Relaxed crystal structures

Ba16GdSc15O40 (Pm), relaxed in r2SCAN:
{"group": "Pm", "cell": {"a": 11.976, "b": 8.022, "c": 11.845, "beta": 89.81}, "sites": [["Gd", "1a", 0.6268, 0, 0.3723], ["Sc", "1a", 0.1193, 0, 0.8682], ["Sc", "1a", 0.618, 0, 0.8668], ["Sc", "1a", 0.377, 0, 0.1285], ["Sc", "1a", 0.8825, 0, 0.1322], ["Sc", "1a", 0.1314, 0, 0.3664], ["Sc", "1a", 0.3679, 0, 0.6326], ["Sc", "1a", 0.8715, 0, 0.6363], ["Sc", "1b", 0.1185, 0.5, 0.8678], ["Sc", "1b", 0.6176, 0.5, 0.8672], ["Sc", "1b", 0.3815, 0.5, 0.1312], ["Sc", "1b", 0.8818, 0.5, 0.1335], ["Sc", "1b", 0.1316, 0.5, 0.3673], ["Sc", "1b", 0.6316, 0.5, 0.3681], ["Sc", "1b", 0.3679, 0.5, 0.6326], ["Sc", "1b", 0.8698, 0.5, 0.6332], ["Ba", "2c", 0.1165, 0.2509, 0.1253], ["Ba", "2c", 0.6168, 0.2516, 0.1221], ["Ba", "2c", 0.3819, 0.2505, 0.872], ["Ba", "2c", 0.8841, 0.2507, 0.8744], ["Ba", "2c", 0.1339, 0.2501, 0.6274], ["Ba", "2c", 0.6333, 0.2535, 0.631], ["Ba", "2c", 0.3634, 0.2532, 0.374], ["Ba", "2c", 0.8718, 0.2518, 0.376], ["O", "2c", 0.0972, 0.2501, 0.401], ["O", "2c", 0.5865, 0.2653, 0.4123], ["O", "2c", 0.4005, 0.2498, 0.6018], ["O", "2c", 0.9066, 0.2507, 0.6013], ["O", "2c", 0.1535, 0.2502, 0.9006], ["O", "2c", 0.6527, 0.2504, 0.9], ["O", "2c", 0.3444, 0.2514, 0.0961], ["O", "2c", 0.8481, 0.251, 0.0976], ["O", "1a", 0.0015, 0, 0.0003], ["O", "1a", 0.4989, 0, -0.002], ["O", "1a", 0.2508, 0, 0.4984], ["O", "1a", 0.7597, 0, 0.5048], ["O", "1a", 0.0128, 0, 0.7432], ["O", "1a", 0.5122, 0, 0.7398], ["O", "1a", 0.48, 0, 0.2544], ["O", "1a", 0.9882, 0, 0.2598], ["O", "1a", 0.2356, 0, 0.2385], ["O", "1a", 0.739, 0, 0.2327], ["O", "1a", 0.2612, 0, 0.7588], ["O", "1a", 0.7623, 0, 0.7613], ["O", "1b", 0.0013, 0.5, 0.0007], ["O", "1b", 0.5001, 0.5, -0.0015], ["O", "1b", 0.2494, 0.5, 0.5002], ["O", "1b", 0.7561, 0.5, 0.498], ["O", "1b", 0.0107, 0.5, 0.7434], ["O", "1b", 0.5105, 0.5, 0.7415], ["O", "1b", 0.4914, 0.5, 0.2533], ["O", "1b", 0.9899, 0.5, 0.2592], ["O", "1b", 0.2404, 0.5, 0.2431], ["O", "1b", 0.7399, 0.5, 0.2409], ["O", "1b", 0.2603, 0.5, 0.7582], ["O", "1b", 0.7598, 0.5, 0.7574]]}

Ba15EuSc16O40 (Pm), relaxed in r2SCAN:
{"group": "Pm", "cell": {"a": 11.911, "b": 7.982, "c": 11.776, "beta": 90.15}, "sites": [["Eu", "1a", 0.6292, 0, 0.116], ["Ba", "1a", 0.1168, 0, 0.1262], ["Ba", "1a", 0.3836, 0, 0.8736], ["Ba", "1a", 0.8845, 0, 0.8721], ["Ba", "1a", 0.1336, 0, 0.6269], ["Ba", "1a", 0.633, 0, 0.6273], ["Ba", "1a", 0.3666, 0, 0.375], ["Ba", "1a", 0.8672, 0, 0.3733], ["Ba", "1b", 0.117, 0.5, 0.1271], ["Ba", "1b", 0.6158, 0.5, 0.1277], ["Ba", "1b", 0.3844, 0.5, 0.8745], ["Ba", "1b", 0.8826, 0.5, 0.8739], ["Ba", "1b", 0.1325, 0.5, 0.6256], ["Ba", "1b", 0.6335, 0.5, 0.6252], ["Ba", "1b", 0.3678, 0.5, 0.3721], ["Ba", "1b", 0.8651, 0.5, 0.3726], ["Sc", "2c", 0.1186, 0.2509, 0.8677], ["Sc", "2c", 0.6207, 0.2491, 0.8699], ["Sc", "2c", 0.3836, 0.2458, 0.1329], ["Sc", "2c", 0.8794, 0.2487, 0.1308], ["Sc", "2c", 0.131, 0.2502, 0.3671], ["Sc", "2c", 0.6304, 0.2452, 0.3649], ["Sc", "2c", 0.3686, 0.2508, 0.6333], ["Sc", "2c", 0.8685, 0.2501, 0.6315], ["O", "1a", 0.0968, 0, 0.4013], ["O", "1a", 0.5934, 0, 0.4081], ["O", "1a", 0.4017, 0, 0.6016], ["O", "1a", 0.9044, 0, 0.599], ["O", "1a", 0.1522, 0, 0.8992], ["O", "1a", 0.6584, 0, 0.9072], ["O", "1a", 0.341, 0, 0.0959], ["O", "1a", 0.8416, 0, 0.0939], ["O", "1b", 0.0947, 0.5, 0.4001], ["O", "1b", 0.6, 0.5, 0.3952], ["O", "1b", 0.4069, 0.5, 0.5979], ["O", "1b", 0.9033, 0.5, 0.5974], ["O", "1b", 0.155, 0.5, 0.9038], ["O", "1b", 0.6524, 0.5, 0.9019], ["O", "1b", 0.3529, 0.5, 0.0994], ["O", "1b", 0.8453, 0.5, 0.102], ["O", "2c", -0.001, 0.2504, -0.0004], ["O", "2c", 0.5073, 0.2403, 0.0063], ["O", "2c", 0.2493, 0.2517, 0.5009], ["O", "2c", 0.7514, 0.2496, 0.4976], ["O", "2c", 0.0108, 0.2522, 0.7413], ["O", "2c", 0.5101, 0.249, 0.7452], ["O", "2c", 0.4874, 0.2438, 0.2614], ["O", "2c", 0.9871, 0.2481, 0.2581], ["O", "2c", 0.2389, 0.2512, 0.2413], ["O", "2c", 0.7337, 0.2361, 0.2348], ["O", "2c", 0.2612, 0.2529, 0.7595], ["O", "2c", 0.76, 0.2501, 0.7572]]}

Ba15GdSc16O40 (Pm), relaxed in r2SCAN:
{"group": "Pm", "cell": {"a": 11.864, "b": 8.051, "c": 11.715, "beta": 90.15}, "sites": [["Gd", "1a", 0.6391, 0, 0.1028], ["Ba", "1a", 0.1182, 0, 0.1279], ["Ba", "1a", 0.3828, 0, 0.8723], ["Ba", "1a", 0.8886, 0, 0.8665], ["Ba", "1a", 0.13, 0, 0.6232], ["Ba", "1a", 0.6348, 0, 0.626], ["Ba", "1a", 0.3638, 0, 0.3775], ["Ba", "1a", 0.8712, 0, 0.3773], ["Ba", "1b", 0.1162, 0.5, 0.1287], ["Ba", "1b", 0.6138, 0.5, 0.1302], ["Ba", "1b", 0.3828, 0.5, 0.87], ["Ba", "1b", 0.8842, 0.5, 0.8704], ["Ba", "1b", 0.1282, 0.5, 0.6218], ["Ba", "1b", 0.6364, 0.5, 0.622], ["Ba", "1b", 0.3651, 0.5, 0.3739], ["Ba", "1b", 0.869, 0.5, 0.3767], ["Sc", "2c", 0.1192, 0.2512, 0.8683], ["Sc", "2c", 0.6235, 0.2507, 0.8697], ["Sc", "2c", 0.3852, 0.2444, 0.1363], ["Sc", "2c", 0.8778, 0.2492, 0.1289], ["Sc", "2c", 0.1291, 0.2503, 0.3673], ["Sc", "2c", 0.63, 0.2421, 0.3618], ["Sc", "2c", 0.3681, 0.2505, 0.6337], ["Sc", "2c", 0.87, 0.2501, 0.6292], ["O", "1a", 0.1034, 0, 0.3937], ["O", "1a", 0.593, 0, 0.4075], ["O", "1a", 0.3999, 0, 0.6053], ["O", "1a", 0.8989, 0, 0.6055], ["O", "1a", 0.1514, 0, 0.8986], ["O", "1a", 0.6645, 0, 0.9099], ["O", "1a", 0.3438, 0, 0.0975], ["O", "1a", 0.8347, 0, 0.086], ["O", "1b", 0.1002, 0.5, 0.3919], ["O", "1b", 0.6091, 0.5, 0.387], ["O", "1b", 0.4079, 0.5, 0.601], ["O", "1b", 0.896, 0.5, 0.6038], ["O", "1b", 0.1538, 0.5, 0.9044], ["O", "1b", 0.6468, 0.5, 0.9015], ["O", "1b", 0.364, 0.5, 0.0964], ["O", "1b", 0.8444, 0.5, 0.1061], ["O", "2c", -0.0031, 0.2501, -0.0007], ["O", "2c", 0.5247, 0.2228, 0.02], ["O", "2c", 0.2499, 0.2522, 0.5014], ["O", "2c", 0.7497, 0.248, 0.496], ["O", "2c", 0.0117, 0.2535, 0.7417], ["O", "2c", 0.5093, 0.2467, 0.7492], ["O", "2c", 0.4799, 0.2471, 0.2713], ["O", "2c", 0.9829, 0.2457, 0.2573], ["O", "2c", 0.2365, 0.2537, 0.236], ["O", "2c", 0.7227, 0.2197, 0.2214], ["O", "2c", 0.2639, 0.254, 0.7635], ["O", "2c", 0.7602, 0.2513, 0.7587]]}

KBa14GdSc16O40 (Pm), relaxed in r2SCAN:
{"group": "Pm", "cell": {"a": 11.887, "b": 7.988, "c": 11.731, "beta": 90.31}, "sites": [["Gd", "1a", 0.639, 0, 0.1045], ["Ba", "1a", 0.1189, 0, 0.1272], ["Ba", "1a", 0.3836, 0, 0.8752], ["Ba", "1a", 0.8884, 0, 0.8682], ["Ba", "1a", 0.1337, 0, 0.6262], ["Ba", "1a", 0.6328, 0, 0.626], ["Ba", "1a", 0.3646, 0, 0.3761], ["Ba", "1a", 0.8652, 0, 0.3733], ["Ba", "1b", 0.1163, 0.5, 0.1273], ["K", "1b", 0.6169, 0.5, 0.1277], ["Ba", "1b", 0.3852, 0.5, 0.8734], ["Ba", "1b", 0.8832, 0.5, 0.8734], ["Ba", "1b", 0.1318, 0.5, 0.6253], ["Ba", "1b", 0.6344, 0.5, 0.6244], ["Ba", "1b", 0.3692, 0.5, 0.3728], ["Ba", "1b", 0.863, 0.5, 0.3716], ["Sc", "2c", 0.1188, 0.2511, 0.8682], ["Sc", "2c", 0.6227, 0.2512, 0.8717], ["Sc", "2c", 0.3883, 0.2469, 0.135], ["Sc", "2c", 0.8777, 0.2498, 0.1297], ["Sc", "2c", 0.1303, 0.251, 0.3665], ["Sc", "2c", 0.6286, 0.245, 0.3603], ["Sc", "2c", 0.3682, 0.2507, 0.6344], ["Sc", "2c", 0.8683, 0.2501, 0.6301], ["O", "1a", 0.0987, 0, 0.3997], ["O", "1a", 0.5941, 0, 0.409], ["O", "1a", 0.4002, 0, 0.6036], ["O", "1a", 0.9048, 0, 0.5993], ["O", "1a", 0.1527, 0, 0.8989], ["O", "1a", 0.6672, 0, 0.9123], ["O", "1a", 0.3415, 0, 0.0991], ["O", "1a", 0.8342, 0, 0.0855], ["O", "1b", 0.092, 0.5, 0.3992], ["O", "1b", 0.6034, 0.5, 0.3953], ["O", "1b", 0.408, 0.5, 0.6009], ["O", "1b", 0.9023, 0.5, 0.5976], ["O", "1b", 0.1535, 0.5, 0.9042], ["O", "1b", 0.6484, 0.5, 0.8959], ["O", "1b", 0.3573, 0.5, 0.0952], ["O", "1b", 0.8513, 0.5, 0.106], ["O", "2c", -0.0025, 0.2482, -0.001], ["O", "2c", 0.5204, 0.2189, 0.0166], ["O", "2c", 0.2471, 0.2532, 0.5031], ["O", "2c", 0.753, 0.2494, 0.4949], ["O", "2c", 0.0112, 0.253, 0.7408], ["O", "2c", 0.5089, 0.2455, 0.7497], ["O", "2c", 0.4798, 0.2426, 0.2718], ["O", "2c", 0.984, 0.2451, 0.2585], ["O", "2c", 0.2373, 0.2549, 0.2395], ["O", "2c", 0.7267, 0.2177, 0.2257], ["O", "2c", 0.2625, 0.2544, 0.7622], ["O", "2c", 0.7597, 0.2491, 0.7565]]}

KBa14LaSc16O40 (Pm), relaxed in r2SCAN:
{"group": "Pm", "cell": {"a": 11.904, "b": 7.973, "c": 11.769, "beta": 90.14}, "sites": [["La", "1a", 0.626, 0, 0.1165], ["Ba", "1a", 0.1189, 0, 0.1269], ["Ba", "1a", 0.3823, 0, 0.8735], ["Ba", "1a", 0.8856, 0, 0.8711], ["Ba", "1a", 0.1335, 0, 0.6262], ["Ba", "1a", 0.6325, 0, 0.6252], ["Ba", "1a", 0.3658, 0, 0.3743], ["Ba", "1a", 0.866, 0, 0.3739], ["Ba", "1b", 0.1157, 0.5, 0.1269], ["K", "1b", 0.6173, 0.5, 0.1267], ["Ba", "1b", 0.3853, 0.5, 0.8743], ["Ba", "1b", 0.8824, 0.5, 0.8741], ["Ba", "1b", 0.1319, 0.5, 0.6258], ["Ba", "1b", 0.6336, 0.5, 0.6263], ["Ba", "1b", 0.3692, 0.5, 0.3724], ["Ba", "1b", 0.8647, 0.5, 0.3717], ["Sc", "2c", 0.1183, 0.2506, 0.8679], ["Sc", "2c", 0.6207, 0.2509, 0.8703], ["Sc", "2c", 0.3852, 0.2492, 0.1331], ["Sc", "2c", 0.8788, 0.2497, 0.1309], ["Sc", "2c", 0.131, 0.2508, 0.367], ["Sc", "2c", 0.6298, 0.2483, 0.3634], ["Sc", "2c", 0.3683, 0.2509, 0.6334], ["Sc", "2c", 0.8682, 0.2499, 0.6312], ["O", "1a", 0.0987, 0, 0.4009], ["O", "1a", 0.596, 0, 0.4063], ["O", "1a", 0.4012, 0, 0.6009], ["O", "1a", 0.9048, 0, 0.5982], ["O", "1a", 0.1537, 0, 0.8997], ["O", "1a", 0.662, 0, 0.9145], ["O", "1a", 0.3431, 0, 0.0984], ["O", "1a", 0.8334, 0, 0.0903], ["O", "1b", 0.0921, 0.5, 0.4002], ["O", "1b", 0.597, 0.5, 0.3987], ["O", "1b", 0.4073, 0.5, 0.5995], ["O", "1b", 0.9027, 0.5, 0.5984], ["O", "1b", 0.1528, 0.5, 0.9037], ["O", "1b", 0.6496, 0.5, 0.8945], ["O", "1b", 0.3512, 0.5, 0.0955], ["O", "1b", 0.8526, 0.5, 0.1043], ["O", "2c", -0.0019, 0.2466, -0.0006], ["O", "2c", 0.5106, 0.2291, 0.0086], ["O", "2c", 0.2488, 0.2537, 0.5013], ["O", "2c", 0.7517, 0.2511, 0.4969], ["O", "2c", 0.0105, 0.2517, 0.7414], ["O", "2c", 0.5093, 0.246, 0.7466], ["O", "2c", 0.4869, 0.2363, 0.2623], ["O", "2c", 0.9868, 0.2454, 0.2578], ["O", "2c", 0.2393, 0.254, 0.2413], ["O", "2c", 0.7327, 0.2278, 0.2334], ["O", "2c", 0.2612, 0.2538, 0.76], ["O", "2c", 0.7596, 0.2466, 0.7572]]}

Ba15GdMgSc15O40 (P1), relaxed in r2SCAN:
{"group": "P1", "cell": {"a": 11.882, "b": 7.994, "c": 11.722, "alpha": 90.04, "beta": 90.22, "gamma": 90.01}, "sites": [["Gd", "1a", 0.6434, 0.0029, 0.1047], ["Ba", "1a", 0.1128, 0.0035, 0.1255], ["Ba", "1a", 0.3822, -0.0001, 0.8728], ["Ba", "1a", 0.8885, 0.0018, 0.8704], ["Ba", "1a", 0.1328, 0.0001, 0.6262], ["Ba", "1a", 0.6337, -0.0003, 0.6262], ["Ba", "1a", 0.3627, 0.0003, 0.3768], ["Ba", "1a", 0.8678, 0.0031, 0.3689], ["Ba", "1a", 0.1093, 0.4955, 0.1268], ["Ba", "1a", 0.6165, 0.4984, 0.13], ["Ba", "1a", 0.3823, 0.4999, 0.8708], ["Ba", "1a", 0.8832, 0.497, 0.8769], ["Ba", "1a", 0.1308, 0.4994, 0.6244], ["Ba", "1a", 0.6352, 0.4997, 0.6217], ["Ba", "1a", 0.3652, 0.4989, 0.3724], ["Ba", "1a", 0.8651, 0.4949, 0.367], ["Sc", "1a", 0.1173, 0.2513, 0.869], ["Sc", "1a", 0.6228, 0.2502, 0.8699], ["Sc", "1a", 0.3849, 0.2439, 0.1351], ["Mg", "1a", 0.8777, 0.2481, 0.1298], ["Sc", "1a", 0.1271, 0.2502, 0.3638], ["Sc", "1a", 0.6286, 0.2412, 0.3622], ["Sc", "1a", 0.3676, 0.2505, 0.6331], ["Sc", "1a", 0.8684, 0.2502, 0.6299], ["Sc", "1a", 0.1182, 0.7484, 0.8675], ["Sc", "1a", 0.623, 0.7501, 0.8704], ["Sc", "1a", 0.3851, 0.7555, 0.1353], ["Sc", "1a", 0.8774, 0.7499, 0.1287], ["Sc", "1a", 0.13, 0.749, 0.3652], ["Sc", "1a", 0.6284, 0.7575, 0.3632], ["Sc", "1a", 0.3682, 0.749, 0.633], ["Sc", "1a", 0.8682, 0.7491, 0.6298], ["O", "1a", 0.0989, 0.9983, 0.3999], ["O", "1a", 0.5901, -0.0007, 0.4099], ["O", "1a", 0.4004, -0.0003, 0.6041], ["O", "1a", 0.9037, -0.0002, 0.5986], ["O", "1a", 0.1518, -0.0009, 0.897], ["O", "1a", 0.6655, 0.0006, 0.9095], ["O", "1a", 0.3404, -0.0001, 0.0955], ["O", "1a", 0.834, 0.9982, 0.0867], ["O", "1a", 0.0944, 0.501, 0.399], ["O", "1a", 0.6058, 0.4995, 0.3892], ["O", "1a", 0.4089, 0.4998, 0.5992], ["O", "1a", 0.9017, 0.4994, 0.5949], ["O", "1a", 0.1549, 0.5008, 0.9041], ["O", "1a", 0.6478, 0.5, 0.9018], ["O", "1a", 0.3635, 0.4995, 0.0955], ["O", "1a", 0.8446, 0.5026, 0.1055], ["O", "1a", -0.0002, 0.2499, 0.9986], ["O", "1a", 0.5243, 0.2228, 0.0192], ["O", "1a", 0.2475, 0.2521, 0.5027], ["O", "1a", 0.7502, 0.2475, 0.4961], ["O", "1a", 0.0108, 0.2535, 0.7398], ["O", "1a", 0.5084, 0.2468, 0.7498], ["O", "1a", 0.4802, 0.245, 0.2695], ["O", "1a", 0.9847, 0.2463, 0.2616], ["O", "1a", 0.2373, 0.2541, 0.238], ["O", "1a", 0.7243, 0.2197, 0.2258], ["O", "1a", 0.2628, 0.2542, 0.7619], ["O", "1a", 0.7593, 0.2517, 0.7564], ["O", "1a", 0.9971, 0.7505, 0.9985], ["O", "1a", 0.5245, 0.7775, 0.0196], ["O", "1a", 0.2486, 0.7472, 0.5016], ["O", "1a", 0.7494, 0.7515, 0.4965], ["O", "1a", 0.0109, 0.7461, 0.7398], ["O", "1a", 0.5084, 0.7531, 0.7501], ["O", "1a", 0.4798, 0.7533, 0.2705], ["O", "1a", 0.9831, 0.7531, 0.2586], ["O", "1a", 0.2368, 0.7452, 0.2376], ["O", "1a", 0.7238, 0.7796, 0.2252], ["O", "1a", 0.2624, 0.7454, 0.761], ["O", "1a", 0.7594, 0.7481, 0.7568]]}

Ba16GdSc14AlO40 (Pm), relaxed in r2SCAN:
{"group": "Pm", "cell": {"a": 11.947, "b": 7.983, "c": 11.818, "beta": 89.58}, "sites": [["Gd", "1a", 0.6335, 0, 0.3663], ["Sc", "1a", 0.1163, 0, 0.8723], ["Sc", "1a", 0.618, 0, 0.8663], ["Sc", "1a", 0.3776, 0, 0.1276], ["Al", "1a", 0.8882, 0, 0.1372], ["Sc", "1a", 0.1301, 0, 0.3653], ["Sc", "1a", 0.3667, 0, 0.633], ["Sc", "1a", 0.8714, 0, 0.6357], ["Sc", "1b", 0.1167, 0.5, 0.8679], ["Sc", "1b", 0.6182, 0.5, 0.8667], ["Sc", "1b", 0.3817, 0.5, 0.1312], ["Sc", "1b", 0.8829, 0.5, 0.1338], ["Sc", "1b", 0.1323, 0.5, 0.3683], ["Sc", "1b", 0.6325, 0.5, 0.3661], ["Sc", "1b", 0.3676, 0.5, 0.6326], ["Sc", "1b", 0.8703, 0.5, 0.6322], ["Ba", "2c", 0.1127, 0.2487, 0.1275], ["Ba", "2c", 0.619, 0.2492, 0.1216], ["Ba", "2c", 0.3808, 0.2505, 0.8724], ["Ba", "2c", 0.8833, 0.247, 0.8783], ["Ba", "2c", 0.1328, 0.2492, 0.6278], ["Ba", "2c", 0.6339, 0.2527, 0.6286], ["Ba", "2c", 0.3645, 0.2518, 0.3732], ["Ba", "2c", 0.8731, 0.2497, 0.3711], ["O", "2c", 0.0962, 0.2498, 0.4004], ["O", "2c", 0.5886, 0.2631, 0.4092], ["O", "2c", 0.401, 0.2496, 0.6007], ["O", "2c", 0.9075, 0.2498, 0.5998], ["O", "2c", 0.1509, 0.2501, 0.9029], ["O", "2c", 0.6555, 0.2505, 0.9024], ["O", "2c", 0.3444, 0.2513, 0.0954], ["O", "2c", 0.8596, 0.2345, 0.1082], ["O", "1a", 0.9947, 0, 0.0087], ["O", "1a", 0.4987, 0, -0.0034], ["O", "1a", 0.2492, 0, 0.499], ["O", "1a", 0.7586, 0, 0.5048], ["O", "1a", 0.0096, 0, 0.748], ["O", "1a", 0.5108, 0, 0.7406], ["O", "1a", 0.4851, 0, 0.2503], ["O", "1a", 0.9893, 0, 0.2526], ["O", "1a", 0.2383, 0, 0.2405], ["O", "1a", 0.7538, 0, 0.2294], ["O", "1a", 0.2584, 0, 0.76], ["O", "1a", 0.7603, 0, 0.7594], ["O", "1b", -0.0058, 0.5, -0.0022], ["O", "1b", 0.5016, 0.5, -0.0011], ["O", "1b", 0.2488, 0.5, 0.5008], ["O", "1b", 0.7561, 0.5, 0.4958], ["O", "1b", 0.0107, 0.5, 0.7424], ["O", "1b", 0.5099, 0.5, 0.7419], ["O", "1b", 0.4916, 0.5, 0.2537], ["O", "1b", 0.9905, 0.5, 0.2578], ["O", "1b", 0.2414, 0.5, 0.2444], ["O", "1b", 0.7387, 0.5, 0.2351], ["O", "1b", 0.2595, 0.5, 0.759], ["O", "1b", 0.7593, 0.5, 0.7561]]}

Ba15GdMnSc15O40 (P1), relaxed in r2SCAN:
{"group": "P1", "cell": {"a": 11.886, "b": 8.009, "c": 11.718, "alpha": 90.03, "beta": 90.34, "gamma": 89.98}, "sites": [["Gd", "1a", 0.6425, 0.0023, 0.1038], ["Ba", "1a", 0.113, 0.004, 0.1251], ["Ba", "1a", 0.3831, -0.0001, 0.8727], ["Ba", "1a", 0.8886, 0.0022, 0.87], ["Ba", "1a", 0.133, 0, 0.6259], ["Ba", "1a", 0.6338, -0.0004, 0.6271], ["Ba", "1a", 0.3623, -0.0002, 0.3769], ["Ba", "1a", 0.867, 0.0038, 0.3685], ["Ba", "1a", 0.1099, 0.4959, 0.1264], ["Ba", "1a", 0.6163, 0.4979, 0.1302], ["Ba", "1a", 0.3831, 0.5001, 0.8708], ["Ba", "1a", 0.8834, 0.4968, 0.8765], ["Ba", "1a", 0.131, 0.4998, 0.6241], ["Ba", "1a", 0.6353, 0.4998, 0.622], ["Ba", "1a", 0.365, 0.4997, 0.3725], ["Ba", "1a", 0.8643, 0.4951, 0.3671], ["Sc", "1a", 0.1192, 0.2514, 0.8674], ["Sc", "1a", 0.6236, 0.2505, 0.8704], ["Sc", "1a", 0.3845, 0.244, 0.1355], ["Mn", "1a", 0.8754, 0.2494, 0.1254], ["Sc", "1a", 0.1276, 0.2506, 0.364], ["Sc", "1a", 0.6266, 0.2404, 0.3639], ["Sc", "1a", 0.3683, 0.2507, 0.633], ["Sc", "1a", 0.8684, 0.2503, 0.6298], ["Sc", "1a", 0.1187, 0.7485, 0.8673], ["Sc", "1a", 0.6234, 0.7497, 0.8705], ["Sc", "1a", 0.3849, 0.7556, 0.1353], ["Sc", "1a", 0.8777, 0.7508, 0.1291], ["Sc", "1a", 0.1298, 0.7494, 0.3649], ["Sc", "1a", 0.6282, 0.7576, 0.3635], ["Sc", "1a", 0.3683, 0.7491, 0.6331], ["Sc", "1a", 0.8683, 0.7491, 0.6297], ["O", "1a", 0.0992, 0.9991, 0.3992], ["O", "1a", 0.5887, -0.0014, 0.4113], ["O", "1a", 0.3999, -0.0002, 0.6049], ["O", "1a", 0.9034, -0.0002, 0.5988], ["O", "1a", 0.1524, -0.001, 0.8961], ["O", "1a", 0.6648, 0.0003, 0.9085], ["O", "1a", 0.3408, 0.0001, 0.0959], ["O", "1a", 0.8334, 0.9942, 0.086], ["O", "1a", 0.0948, 0.5012, 0.3984], ["O", "1a", 0.6058, 0.4999, 0.3892], ["O", "1a", 0.4088, 0.5, 0.5992], ["O", "1a", 0.9016, 0.4995, 0.5949], ["O", "1a", 0.1553, 0.501, 0.9033], ["O", "1a", 0.6477, 0.5001, 0.9018], ["O", "1a", 0.3636, 0.4996, 0.0958], ["O", "1a", 0.8441, 0.5054, 0.1058], ["O", "1a", 0.0033, 0.2498, 0.9972], ["O", "1a", 0.5241, 0.2227, 0.0195], ["O", "1a", 0.2476, 0.2523, 0.5024], ["O", "1a", 0.7497, 0.2474, 0.4967], ["O", "1a", 0.0117, 0.2534, 0.7387], ["O", "1a", 0.5093, 0.2472, 0.7496], ["O", "1a", 0.4781, 0.2457, 0.2712], ["O", "1a", 0.9839, 0.2474, 0.2617], ["O", "1a", 0.2364, 0.2544, 0.2373], ["O", "1a", 0.7206, 0.2157, 0.2277], ["O", "1a", 0.264, 0.2545, 0.7618], ["O", "1a", 0.7601, 0.2521, 0.7569], ["O", "1a", 0.998, 0.7505, 0.9988], ["O", "1a", 0.5244, 0.7774, 0.0195], ["O", "1a", 0.2483, 0.7475, 0.5017], ["O", "1a", 0.7495, 0.7517, 0.4966], ["O", "1a", 0.0114, 0.7463, 0.7393], ["O", "1a", 0.5089, 0.7528, 0.7498], ["O", "1a", 0.4794, 0.7534, 0.2705], ["O", "1a", 0.9829, 0.7537, 0.2596], ["O", "1a", 0.2364, 0.7455, 0.2373], ["O", "1a", 0.7238, 0.7795, 0.226], ["O", "1a", 0.2629, 0.7453, 0.7612], ["O", "1a", 0.7601, 0.7477, 0.7572]]}

Ba16GdSc15O40 (P1), relaxed in r2SCAN:
{"group": "P1", "cell": {"a": 11.97, "b": 8.108, "c": 11.781, "alpha": 89.99, "beta": 90.58, "gamma": 89.79}, "sites": [["Gd", "1a", 0.6271, 0.989, 0.0999], ["Ba", "1a", 0.1256, -0.0005, 0.12], ["Ba", "1a", 0.3858, -0.0008, 0.8688], ["Ba", "1a", 0.8887, 0.9956, 0.8622], ["Ba", "1a", 0.1356, -0.0008, 0.6246], ["Ba", "1a", 0.6308, -0.0014, 0.6317], ["Ba", "1a", 0.3599, -0.0021, 0.3796], ["Ba", "1a", 0.8652, -0.001, 0.3795], ["Ba", "1a", 0.1243, 0.5037, 0.12], ["Ba", "1a", 0.6091, 0.5025, 0.131], ["Ba", "1a", 0.385, 0.5014, 0.8692], ["Ba", "1a", 0.8861, 0.5063, 0.8675], ["Ba", "1a", 0.1331, 0.5021, 0.6239], ["Ba", "1a", 0.6322, 0.4985, 0.6233], ["Ba", "1a", 0.3621, 0.5035, 0.3751], ["Ba", "1a", 0.864, 0.5055, 0.3806], ["Sc", "1a", 0.126, 0.2513, 0.8615], ["Sc", "1a", 0.6203, 0.2501, 0.869], ["Sc", "1a", 0.3829, 0.2452, 0.1392], ["Ba", "1a", 0.8694, 0.2524, 0.123], ["Sc", "1a", 0.1279, 0.2525, 0.3679], ["Sc", "1a", 0.6183, 0.2349, 0.3685], ["Sc", "1a", 0.3692, 0.2513, 0.632], ["Sc", "1a", 0.8663, 0.2497, 0.6322], ["Sc", "1a", 0.1211, 0.7505, 0.8648], ["Sc", "1a", 0.6223, 0.746, 0.8691], ["Sc", "1a", 0.384, 0.755, 0.1361], ["Sc", "1a", 0.8753, 0.7565, 0.127], ["Sc", "1a", 0.1294, 0.7513, 0.3629], ["Sc", "1a", 0.6271, 0.7575, 0.3667], ["Sc", "1a", 0.3685, 0.7489, 0.6323], ["Sc", "1a", 0.8658, 0.7496, 0.6321], ["O", "1a", 0.1042, -0.0026, 0.4005], ["O", "1a", 0.582, 0.9955, 0.4189], ["O", "1a", 0.3959, 0.0001, 0.6093], ["O", "1a", 0.8991, -0.0011, 0.6046], ["O", "1a", 0.1587, -0.0029, 0.8888], ["O", "1a", 0.6464, -0.0007, 0.8981], ["O", "1a", 0.3465, 0.0002, 0.0986], ["O", "1a", 0.8085, 0.9636, 0.0627], ["O", "1a", 0.1015, 0.5073, 0.4007], ["O", "1a", 0.607, 0.4999, 0.3883], ["O", "1a", 0.4078, 0.4999, 0.5983], ["O", "1a", 0.8982, 0.5003, 0.6006], ["O", "1a", 0.1571, 0.5051, 0.8964], ["O", "1a", 0.6383, 0.4973, 0.8961], ["O", "1a", 0.3604, 0.4994, 0.0975], ["O", "1a", 0.8224, 0.5417, 0.0781], ["O", "1a", 0.034, 0.2477, 1.0002], ["O", "1a", 0.5222, 0.2248, 0.0223], ["O", "1a", 0.2474, 0.253, 0.5041], ["O", "1a", 0.7462, 0.2462, 0.5008], ["O", "1a", 0.013, 0.2524, 0.7369], ["O", "1a", 0.5107, 0.2491, 0.745], ["O", "1a", 0.4671, 0.2501, 0.2804], ["O", "1a", 0.9736, 0.2529, 0.3004], ["O", "1a", 0.2296, 0.2539, 0.2337], ["O", "1a", 0.6958, 0.1879, 0.2299], ["O", "1a", 0.2695, 0.2575, 0.7616], ["O", "1a", 0.7633, 0.2518, 0.7632], ["O", "1a", 0.0067, 0.7575, 0.0002], ["O", "1a", 0.5198, 0.7692, 0.0174], ["O", "1a", 0.2505, 0.7491, 0.5015], ["O", "1a", 0.747, 0.7519, 0.5029], ["O", "1a", 0.0107, 0.7476, 0.739], ["O", "1a", 0.5102, 0.7492, 0.7465], ["O", "1a", 0.482, 0.7551, 0.2669], ["O", "1a", 0.9831, 0.7549, 0.2606], ["O", "1a", 0.2384, 0.7475, 0.2363], ["O", "1a", 0.7274, 0.7791, 0.2374], ["O", "1a", 0.2645, 0.7439, 0.7588], ["O", "1a", 0.7625, 0.7468, 0.7619]]}
